Relaxed structures from a DFT study of Mn on Ti's site at the prismatic ⟨a⟩ edge dislocation in Ti (P63/mmc)

They can include metastable forms and reference structures, such as a clean host or a free molecule. Learned potentials proposed many of the starting structures, and made any amorphous part.

The defect in the dipole's cell (MnTi647), relaxed in PBEsol with the first 424 atoms held:
648
Lattice="39.0903 0 0 1.3669 30.2865 0 0 0 9.1859" pbc="T T T"
Ti 32.385 1.411 0.001
Ti 23.411 1.481 0.001
Ti 35.373 1.464 0.001
Ti 38.375 1.549 0.001
Ti 20.424 1.571 0.001
Ti 2.349 1.72 0.001
Ti 17.387 1.731 0.001
Ti 5.351 1.794 0.001
Ti 8.366 1.8 0.001
Ti 11.387 1.804 0.001
Ti 14.396 1.802 0.001
Ti 24.913 3.932 0.001
Ti 27.893 3.876 0.001
Ti 30.874 3.868 0.001
Ti 33.861 3.909 0.001
Ti 21.937 4.013 0.001
Ti 36.849 3.979 0.001
Ti 0.764 4.079 0.001
Ti 18.945 4.115 0.001
Ti 3.854 4.269 0.001
Ti 6.862 4.295 0.001
Ti 9.87 4.295 0.001
Ti 12.877 4.305 0.001
Ti 15.878 4.289 0.001
Ti 26.432 6.398 0.001
Ti 29.382 6.362 0.001
Ti 32.337 6.375 0.001
Ti 35.302 6.436 0.001
Ti 23.477 6.478 0.001
Ti 38.282 6.525 0.001
Ti 2.228 6.642 0.002
Ti 20.506 6.574 0.001
Ti 17.483 6.685 0.001
Ti 5.391 6.898 0.001
Ti 8.375 6.884 0.002
Ti 11.351 6.891 0.001
Ti 14.333 6.92 0.001
Ti 27.943 8.894 0.002
Ti 30.827 8.877 0.002
Ti 33.71 8.913 0.002
Ti 25.071 8.961 0.001
Ti 36.578 9 0.001
Ti 22.211 9.059 0.001
Ti 39.423 9.109 0.001
Ti 19.377 9.171 0.001
Ti 3.113 9.296 0.001
Ti 16.602 9.344 0.001
Ti 5.839 9.607 0.001
Ti 8.523 9.632 0
Ti 11.192 9.638 0.001
Ti 13.875 9.627 0
Ti 37.869 11.627 0.001
Ti 20.923 11.703 0.001
Ti 1.561 11.802 0.001
Ti 18.141 11.864 0.001
Ti 4.327 12.024 0.001
Ti 15.372 12.058 0
Ti 7.117 12.158 0
Ti 9.85 12.176 0
Ti 12.583 12.172 0
Ti 39.161 14.312 0.001
Ti 2.85 14.49 0
Ti 16.836 14.532 0
Ti 5.649 14.619 0
Ti 14.035 14.642 0
Ti 8.451 14.713 0
Ti 11.234 14.721 0
Ti 1.383 16.986 0.001
Ti 4.19 17.102 0
Ti 15.478 17.134 0
Ti 7.008 17.199 0
Ti 12.66 17.216 0
Ti 9.834 17.254 0
Ti 2.712 19.585 0
Ti 16.933 19.626 0.001
Ti 5.546 19.679 0
Ti 8.393 19.742 0
Ti 14.098 19.705 0
Ti 11.25 19.751 0
Ti 1.205 22.046 0.001
Ti 4.048 22.139 0
Ti 6.919 22.209 0
Ti 9.806 22.24 0
Ti 12.693 22.23 0
Ti 15.567 22.177 0
Ti 2.381 24.583 0.001
Ti 17.145 24.63 0.001
Ti 5.343 24.656 0.001
Ti 8.299 24.703 0.001
Ti 11.252 24.716 0.001
Ti 14.201 24.69 0
Ti 39.858 26.967 0.001
Ti 3.774 27.076 0.001
Ti 6.763 27.138 0.001
Ti 15.732 27.129 0.001
Ti 18.709 27.059 0.001
Ti 9.754 27.17 0.001
Ti 12.748 27.167 0.001
Ti 38.268 29.313 0.001
Ti 2.236 29.48 0.001
Ti 20.234 29.476 0.001
Ti 5.241 29.573 0.001
Ti 8.236 29.614 0.001
Ti 11.249 29.623 0.001
Ti 14.257 29.614 0.001
Ti 17.243 29.571 0.001
Ti 33.896 0.686 2.298
Ti 21.884 0.766 2.297
Ti 36.899 0.769 2.298
Ti 0.867 0.935 2.298
Ti 18.854 0.921 2.297
Ti 3.864 1.004 2.298
Ti 6.856 1.041 2.298
Ti 9.875 1.048 2.298
Ti 12.889 1.037 2.298
Ti 15.872 0.995 2.297
Ti 26.385 3.129 2.298
Ti 29.379 3.104 2.298
Ti 32.376 3.125 2.298
Ti 23.403 3.187 2.298
Ti 35.368 3.178 2.298
Ti 20.412 3.292 2.297
Ti 38.373 3.281 2.298
Ti 2.346 3.454 2.298
Ti 5.339 3.489 2.298
Ti 8.357 3.471 2.298
Ti 11.383 3.473 2.298
Ti 14.395 3.491 2.297
Ti 17.376 3.454 2.297
Ti 24.949 5.619 2.298
Ti 27.9 5.572 2.298
Ti 30.854 5.567 2.298
Ti 33.814 5.604 2.298
Ti 22 5.694 2.297
Ti 36.776 5.669 2.298
Ti 0.678 5.772 2.298
Ti 19.022 5.796 2.297
Ti 3.771 5.925 2.298
Ti 6.843 5.861 2.298
Ti 9.865 5.852 2.298
Ti 12.887 5.869 2.298
Ti 15.95 5.94 2.297
Ti 29.377 8.042 2.298
Ti 23.627 8.146 2.298
Ti 26.494 8.072 2.298
Ti 32.266 8.056 2.298
Ti 35.148 8.111 2.298
Ti 20.787 8.239 2.297
Ti 38.002 8.199 2.298
Ti 1.756 8.311 2.298
Ti 7.156 8.42 2.299
Ti 9.861 8.409 2.297
Ti 12.566 8.43 2.298
Ti 17.958 8.35 2.297
Ti 4.507 8.522 2.297
Ti 15.214 8.545 2.297
Ti 22.278 10.708 2.297
Ti 36.501 10.655 2.298
Ti 19.467 10.822 2.297
Ti 39.325 10.765 2.298
Ti 3.027 10.933 2.298
Ti 8.491 11.031 2.296
Ti 11.216 11.036 2.297
Ti 16.682 10.976 2.297
Ti 5.783 11.106 2.297
Ti 13.925 11.126 2.296
Ti 37.844 13.247 2.298
Ti 1.539 13.408 2.297
Ti 18.159 13.468 2.297
Ti 4.312 13.583 2.297
Ti 15.382 13.616 2.296
Ti 7.101 13.678 2.296
Ti 9.845 13.676 2.296
Ti 12.59 13.691 2.296
Ti 39.16 15.911 2.297
Ti 2.842 16.089 2.297
Ti 16.836 16.133 2.297
Ti 5.642 16.208 2.297
Ti 14.029 16.231 2.296
Ti 8.444 16.283 2.297
Ti 11.225 16.29 2.296
Ti 1.352 18.601 2.297
Ti 4.16 18.729 2.297
Ti 6.988 18.82 2.297
Ti 12.653 18.835 2.297
Ti 15.484 18.76 2.297
Ti 9.82 18.866 2.297
Ti 2.621 21.239 2.297
Ti 5.482 21.335 2.297
Ti 16.987 21.277 2.297
Ti 8.358 21.395 2.297
Ti 11.242 21.402 2.297
Ti 14.12 21.357 2.297
Ti 39.953 23.716 2.297
Ti 3.851 23.811 2.297
Ti 15.668 23.847 2.297
Ti 6.816 23.886 2.297
Ti 9.772 23.919 2.297
Ti 12.721 23.905 2.297
Ti 2.291 26.268 2.297
Ti 5.279 26.346 2.297
Ti 17.201 26.312 2.297
Ti 8.265 26.399 2.297
Ti 11.247 26.414 2.297
Ti 14.226 26.38 2.297
Ti 39.85 28.698 2.297
Ti 3.764 28.789 2.297
Ti 6.75 28.849 2.297
Ti 15.731 28.833 2.297
Ti 18.706 28.764 2.297
Ti 9.744 28.885 2.297
Ti 12.745 28.879 2.297
Ti 32.385 1.41 4.594
Ti 23.411 1.481 4.594
Ti 35.373 1.464 4.594
Ti 38.375 1.549 4.594
Ti 20.424 1.571 4.594
Ti 2.349 1.72 4.594
Ti 17.387 1.73 4.594
Ti 5.351 1.794 4.594
Ti 8.366 1.8 4.594
Ti 11.387 1.803 4.594
Ti 14.396 1.802 4.594
Ti 24.913 3.932 4.594
Ti 27.893 3.875 4.594
Ti 30.874 3.868 4.594
Ti 33.861 3.909 4.594
Ti 21.937 4.013 4.594
Ti 36.849 3.979 4.594
Ti 0.764 4.079 4.594
Ti 18.945 4.115 4.594
Ti 3.854 4.269 4.594
Ti 6.862 4.295 4.594
Ti 9.87 4.295 4.594
Ti 12.877 4.305 4.594
Ti 15.878 4.289 4.594
Ti 26.432 6.398 4.594
Ti 29.382 6.362 4.594
Ti 32.337 6.375 4.594
Ti 35.302 6.436 4.594
Ti 23.477 6.478 4.594
Ti 38.282 6.525 4.594
Ti 2.228 6.642 4.595
Ti 20.506 6.574 4.594
Ti 17.483 6.685 4.594
Ti 5.39 6.898 4.594
Ti 8.375 6.884 4.595
Ti 11.351 6.89 4.594
Ti 14.332 6.92 4.594
Ti 27.943 8.894 4.594
Ti 30.827 8.877 4.595
Ti 33.71 8.913 4.595
Ti 25.071 8.961 4.594
Ti 36.578 9 4.594
Ti 22.211 9.059 4.594
Ti 39.423 9.109 4.594
Ti 19.377 9.171 4.594
Ti 3.113 9.296 4.594
Ti 16.602 9.344 4.594
Ti 5.839 9.607 4.594
Ti 8.523 9.632 4.593
Ti 11.192 9.638 4.594
Ti 13.875 9.628 4.593
Ti 37.869 11.626 4.594
Ti 20.923 11.703 4.594
Ti 1.561 11.802 4.594
Ti 18.142 11.864 4.594
Ti 4.327 12.024 4.593
Ti 15.372 12.058 4.593
Ti 7.117 12.158 4.593
Ti 9.85 12.176 4.593
Ti 12.583 12.172 4.593
Ti 39.161 14.313 4.594
Ti 2.85 14.49 4.593
Ti 16.836 14.532 4.593
Ti 5.649 14.619 4.593
Ti 14.035 14.642 4.593
Ti 8.451 14.714 4.593
Ti 11.234 14.721 4.593
Ti 1.383 16.986 4.594
Ti 4.19 17.102 4.593
Ti 15.478 17.134 4.593
Ti 7.008 17.199 4.593
Ti 12.66 17.216 4.593
Ti 9.834 17.254 4.593
Ti 2.712 19.585 4.593
Ti 16.933 19.626 4.593
Ti 5.546 19.679 4.593
Ti 8.393 19.742 4.593
Ti 14.098 19.705 4.593
Ti 11.25 19.751 4.593
Ti 1.205 22.046 4.594
Ti 4.048 22.139 4.593
Ti 6.919 22.209 4.593
Ti 9.806 22.24 4.593
Ti 12.693 22.23 4.593
Ti 15.567 22.177 4.593
Ti 2.381 24.582 4.593
Ti 17.145 24.63 4.593
Ti 5.343 24.656 4.594
Ti 8.299 24.703 4.593
Ti 11.252 24.716 4.593
Ti 14.201 24.69 4.593
Ti 39.858 26.967 4.594
Ti 3.774 27.076 4.594
Ti 6.763 27.138 4.594
Ti 15.732 27.129 4.594
Ti 18.709 27.059 4.594
Ti 9.754 27.17 4.594
Ti 12.748 27.167 4.594
Ti 38.268 29.313 4.594
Ti 2.236 29.48 4.594
Ti 20.234 29.476 4.594
Ti 5.241 29.573 4.594
Ti 8.236 29.614 4.594
Ti 11.249 29.623 4.594
Ti 14.257 29.615 4.594
Ti 17.243 29.571 4.594
Ti 33.896 0.685 6.891
Ti 21.884 0.766 6.89
Ti 36.899 0.769 6.89
Ti 0.867 0.935 6.891
Ti 18.854 0.92 6.89
Ti 3.864 1.004 6.89
Ti 6.856 1.041 6.891
Ti 9.875 1.048 6.891
Ti 12.889 1.037 6.89
Ti 15.872 0.995 6.89
Ti 26.385 3.129 6.891
Ti 29.379 3.104 6.891
Ti 32.376 3.125 6.891
Ti 23.403 3.187 6.89
Ti 35.368 3.178 6.891
Ti 20.412 3.292 6.89
Ti 38.373 3.281 6.891
Ti 2.346 3.454 6.891
Ti 5.339 3.489 6.891
Ti 8.357 3.471 6.891
Ti 11.383 3.473 6.891
Ti 14.395 3.491 6.89
Ti 17.376 3.454 6.89
Ti 24.949 5.619 6.891
Ti 27.901 5.572 6.891
Ti 30.854 5.567 6.891
Ti 33.814 5.604 6.891
Ti 22 5.694 6.89
Ti 36.776 5.669 6.891
Ti 0.678 5.773 6.891
Ti 19.022 5.796 6.89
Ti 3.771 5.925 6.891
Ti 6.843 5.861 6.89
Ti 9.865 5.852 6.891
Ti 12.887 5.869 6.891
Ti 15.95 5.94 6.89
Ti 29.377 8.042 6.891
Ti 23.627 8.146 6.891
Ti 26.494 8.072 6.891
Ti 32.266 8.056 6.891
Ti 35.148 8.111 6.891
Ti 20.787 8.239 6.89
Ti 38.002 8.199 6.891
Ti 1.756 8.311 6.891
Ti 7.156 8.42 6.893
Ti 9.861 8.409 6.89
Ti 12.566 8.43 6.89
Ti 17.958 8.35 6.89
Ti 4.507 8.522 6.89
Ti 15.214 8.545 6.89
Ti 22.278 10.708 6.89
Ti 36.501 10.655 6.891
Ti 19.467 10.822 6.89
Ti 39.325 10.765 6.891
Ti 3.027 10.933 6.891
Ti 8.491 11.031 6.889
Ti 11.216 11.037 6.89
Ti 16.682 10.977 6.89
Ti 5.783 11.106 6.89
Ti 13.925 11.126 6.889
Ti 37.844 13.247 6.891
Ti 1.539 13.408 6.89
Ti 18.159 13.468 6.89
Ti 4.312 13.583 6.89
Ti 15.382 13.616 6.889
Ti 7.101 13.678 6.889
Ti 9.845 13.676 6.89
Ti 12.59 13.691 6.889
Ti 39.16 15.911 6.89
Ti 2.842 16.089 6.89
Ti 16.835 16.133 6.89
Ti 5.642 16.209 6.89
Ti 14.029 16.231 6.89
Ti 8.444 16.283 6.89
Ti 11.226 16.29 6.89
Ti 1.352 18.601 6.89
Ti 4.16 18.729 6.89
Ti 6.988 18.82 6.89
Ti 12.653 18.835 6.89
Ti 15.484 18.76 6.89
Ti 9.82 18.866 6.89
Ti 2.621 21.239 6.89
Ti 5.482 21.335 6.89
Ti 16.987 21.277 6.89
Ti 8.358 21.395 6.89
Ti 11.242 21.402 6.89
Ti 14.12 21.357 6.89
Ti 39.953 23.716 6.89
Ti 3.851 23.811 6.89
Ti 15.668 23.847 6.89
Ti 6.816 23.886 6.89
Ti 9.772 23.919 6.89
Ti 12.721 23.905 6.89
Ti 2.291 26.268 6.89
Ti 5.279 26.346 6.89
Ti 17.201 26.312 6.89
Ti 8.265 26.399 6.89
Ti 11.247 26.414 6.89
Ti 14.226 26.38 6.89
Ti 39.85 28.698 6.89
Ti 3.764 28.789 6.89
Ti 6.75 28.849 6.89
Ti 15.731 28.832 6.89
Ti 18.706 28.764 6.89
Ti 9.744 28.885 6.89
Ti 12.745 28.879 6.89
Ti 29.39 1.388 0.004
Ti 29.387 11.422 0.001
Ti 32.219 11.444 0.001
Ti 26.558 11.479 0
Ti 35.052 11.516 0.001
Ti 23.73 11.571 0.004
Ti 27.997 14.016 0.003
Ti 30.77 13.998 0
Ti 33.576 14.049 -0.001
Ti 36.383 14.147 0.002
Ti 22.397 14.217 0.002
Ti 19.619 14.381 0.008
Ti 32.11 16.593 0.006
Ti 23.846 16.73 0.048
Ti 34.907 16.662 0.002
Ti 37.686 16.821 0
Ti 25.272 19.199 0.016
Ti 30.703 19.262 0.007
Ti 36.191 19.305 0.001
Ti 19.749 19.523 0.013
Ti 38.98 19.467 0.001
Ti 34.717 21.735 0.002
Ti 21.291 21.994 0.018
Ti 35.367 24.337 0.002
Ti 29.28 24.42 0.002
Ti 20.127 24.538 0.024
Ti 38.479 24.479 0
Ti 24.738 26.795 0.013
Ti 30.778 26.803 0.015
Ti 33.811 26.784 0.003
Ti 21.724 26.92 0
Ti 29.255 29.231 -0.001
Ti 32.281 29.225 -0.001
Ti 26.247 29.258 0.007
Ti 35.279 29.256 0.004
Ti 24.107 21.795 0.124
Ti 26.265 24.38 0.05
Ti 27.951 19.361 0.174
Ti 29.343 21.862 0.159
Ti 24.878 0.692 2.297
Ti 27.869 0.66 2.298
Ti 30.897 0.655 2.297
Ti 27.95 10.546 2.298
Ti 30.807 10.533 2.298
Ti 25.11 10.613 2.297
Ti 33.658 10.577 2.298
Ti 29.374 13.031 2.298
Ti 26.55 13.097 2.298
Ti 32.202 13.069 2.298
Ti 35.024 13.146 2.298
Ti 23.741 13.203 2.297
Ti 20.941 13.315 2.297
Ti 27.988 15.586 2.298
Ti 30.749 15.564 2.298
Ti 33.561 15.633 2.298
Ti 25.196 15.672 2.297
Ti 36.37 15.747 2.298
Ti 22.372 15.824 2.297
Ti 19.609 16.005 2.297
Ti 26.596 18.117 2.298
Ti 29.385 18.123 2.298
Ti 32.107 18.116 2.297
Ti 34.888 18.215 2.297
Ti 23.866 18.434 2.297
Ti 37.659 18.418 2.297
Ti 21.125 18.503 2.297
Ti 18.303 18.65 2.297
Ti 30.737 20.649 2.298
Ti 33.406 20.636 2.298
Mn 28.417 20.698 2.298
Ti 25.966 20.809 2.297
Ti 22.69 20.948 2.297
Ti 36.115 20.929 2.297
Ti 38.876 21.12 2.297
Ti 19.857 21.185 2.297
Ti 27.83 23.267 2.297
Ti 30.785 23.404 2.298
Ti 33.753 23.355 2.298
Ti 21.708 23.642 2.297
Ti 24.694 23.559 2.298
Ti 36.919 23.602 2.297
Ti 18.632 23.747 2.297
Ti 26.282 26.019 2.297
Ti 29.225 25.983 2.297
Ti 32.279 25.977 2.298
Ti 35.288 25.986 2.297
Ti 23.197 26.077 2.297
Ti 20.178 26.235 2.297
Ti 38.375 26.165 2.297
Ti 24.719 28.525 2.297
Ti 27.745 28.474 2.297
Ti 30.76 28.488 2.297
Ti 33.779 28.474 2.298
Ti 36.786 28.526 2.297
Ti 21.711 28.656 2.297
Ti 27.951 19.36 4.422
Ti 29.342 21.863 4.436
Ti 23.846 16.73 4.547
Ti 24.107 21.794 4.471
Ti 26.266 24.38 4.544
Ti 26.391 1.417 4.599
Ti 29.391 1.388 4.591
Ti 29.387 11.422 4.595
Ti 32.22 11.444 4.595
Ti 26.558 11.479 4.596
Ti 35.052 11.516 4.595
Ti 23.731 11.571 4.591
Ti 27.997 14.016 4.593
Ti 30.771 13.998 4.596
Ti 33.576 14.049 4.596
Ti 25.192 14.094 4.598
Ti 36.383 14.147 4.594
Ti 22.397 14.217 4.593
Ti 19.619 14.382 4.587
Ti 26.633 16.612 4.598
Ti 29.361 16.629 4.597
Ti 32.11 16.593 4.59
Ti 34.907 16.662 4.593
Ti 37.686 16.821 4.595
Ti 21.073 16.888 4.6
Ti 18.285 17.036 4.603
Ti 25.272 19.199 4.578
Ti 33.426 19.156 4.602
Ti 30.703 19.261 4.588
Ti 36.19 19.305 4.594
Ti 19.749 19.523 4.581
Ti 38.98 19.468 4.593
Ti 34.717 21.735 4.593
Ti 32.066 21.87 4.597
Ti 37.456 21.933 4.597
Ti 21.291 21.994 4.577
Ti 18.437 22.092 4.604
Ti 35.368 24.337 4.593
Ti 23.146 24.397 4.624
Ti 29.28 24.42 4.593
Ti 32.313 24.422 4.599
Ti 20.127 24.538 4.57
Ti 38.479 24.479 4.594
Ti 24.738 26.795 4.581
Ti 27.746 26.802 4.618
Ti 30.778 26.803 4.58
Ti 33.811 26.784 4.592
Ti 36.8 26.794 4.596
Ti 21.724 26.92 4.595
Ti 29.255 29.231 4.596
Ti 32.28 29.225 4.596
Ti 23.264 29.325 4.6
Ti 26.248 29.258 4.588
Ti 35.279 29.256 4.592
Ti 22.534 19.385 4.651
Ti 26.696 21.854 4.847
Ti 24.866 0.683 6.891
Ti 27.885 0.662 6.891
Ti 30.894 0.659 6.891
Ti 27.951 10.544 6.891
Ti 30.806 10.533 6.891
Ti 25.107 10.612 6.89
Ti 33.658 10.578 6.891
Ti 29.375 13.03 6.891
Ti 26.552 13.098 6.891
Ti 32.2 13.069 6.891
Ti 35.024 13.15 6.891
Ti 23.736 13.188 6.89
Ti 20.933 13.318 6.89
Ti 27.972 15.592 6.891
Ti 30.755 15.571 6.891
Ti 33.553 15.646 6.891
Ti 25.167 15.694 6.891
Ti 36.365 15.748 6.891
Ti 22.401 15.817 6.89
Ti 19.614 15.971 6.89
Ti 26.653 18.141 6.891
Ti 32.065 18.11 6.89
Ti 23.865 18.231 6.89
Ti 29.326 18.155 6.891
Ti 34.88 18.217 6.89
Ti 37.654 18.42 6.89
Ti 21.06 18.505 6.89
Ti 18.302 18.674 6.89
Ti 28.086 20.633 6.89
Ti 33.377 20.644 6.89
Ti 25.301 20.653 6.89
Ti 30.716 20.652 6.891
Ti 36.101 20.927 6.89
Ti 22.694 21.117 6.89
Ti 38.874 21.118 6.89
Ti 19.883 21.161 6.89
Ti 24.789 23.404 6.891
Ti 30.799 23.42 6.891
Ti 33.75 23.356 6.891
Ti 27.817 23.498 6.891
Ti 36.918 23.603 6.89
Ti 21.576 23.66 6.89
Ti 18.636 23.772 6.89
Ti 26.212 25.983 6.89
Ti 29.293 26 6.89
Ti 32.282 25.996 6.891
Ti 35.282 25.983 6.89
Ti 23.21 26.098 6.89
Ti 20.182 26.215 6.89
Ti 38.377 26.165 6.89
Ti 24.738 28.505 6.89
Ti 27.73 28.498 6.89
Ti 30.764 28.475 6.891
Ti 33.793 28.476 6.89
Ti 36.786 28.529 6.891
Ti 21.699 28.651 6.89
Ti 26.697 21.854 8.933
Ti 22.534 19.385 9.13
Ti 26.392 1.417 9.182
Ti 25.192 14.094 9.183
Ti 26.633 16.612 9.183
Ti 29.361 16.629 9.185
Ti 21.073 16.888 9.18
Ti 18.285 17.036 9.177
Ti 33.426 19.157 9.179
Ti 32.066 21.87 9.181
Ti 37.456 21.933 9.184
Ti 18.437 22.092 9.176
Ti 23.146 24.398 9.156
Ti 32.313 24.422 9.183
Ti 27.746 26.802 9.163
Ti 36.8 26.794 9.185
Ti 23.264 29.325 9.18
